Relaxed crystal structures

Ta5W11 (Pm), relaxed in PBEsol:
{"group": "Pm", "cell": {"a": 6.378, "b": 6.363, "c": 6.376, "beta": 90.04}, "sites": [["Ta", "1a", 0, 0, 0], ["Ta", "1a", 0.0005, 0, 0.4948], ["Ta", "1b", 0.4939, 0.5, 0.0008], ["Ta", "2c", 0.746, 0.2513, 0.7465], ["W", "1a", 0.4956, 0, 0.4955], ["W", "1a", 0.4954, 0, 0.9997], ["W", "1b", 0.4946, 0.5, 0.4956], ["W", "1b", 0.9992, 0.5, 0.4956], ["W", "1b", 0.9988, 0.5, 0.9997], ["W", "2c", 0.2484, 0.2511, 0.7469], ["W", "2c", 0.2487, 0.2512, 0.2492], ["W", "2c", 0.7463, 0.2511, 0.2488]]}

Ta11W5 (Pm), relaxed in r2SCAN:
{"group": "Pm", "cell": {"a": 6.515, "b": 6.504, "c": 6.519, "beta": 90.15}, "sites": [["Ta", "1a", 0, 0, 0], ["Ta", "1a", 0.0001, 0, 0.49], ["Ta", "1a", 0.4903, 0, 0.49], ["Ta", "1b", 0.0004, 0.5, 0.0015], ["Ta", "1b", 0.4905, 0.5, 0.0008], ["Ta", "2c", 0.2479, 0.2523, 0.7434], ["Ta", "2c", 0.7429, 0.2524, 0.2484], ["Ta", "2c", 0.7433, 0.2522, 0.7438], ["W", "1a", 0.4921, 0, 0.9982], ["W", "1b", 0.4909, 0.5, 0.4925], ["W", "1b", 0.9981, 0.5, 0.4933], ["W", "2c", 0.2469, 0.2519, 0.2475]]}
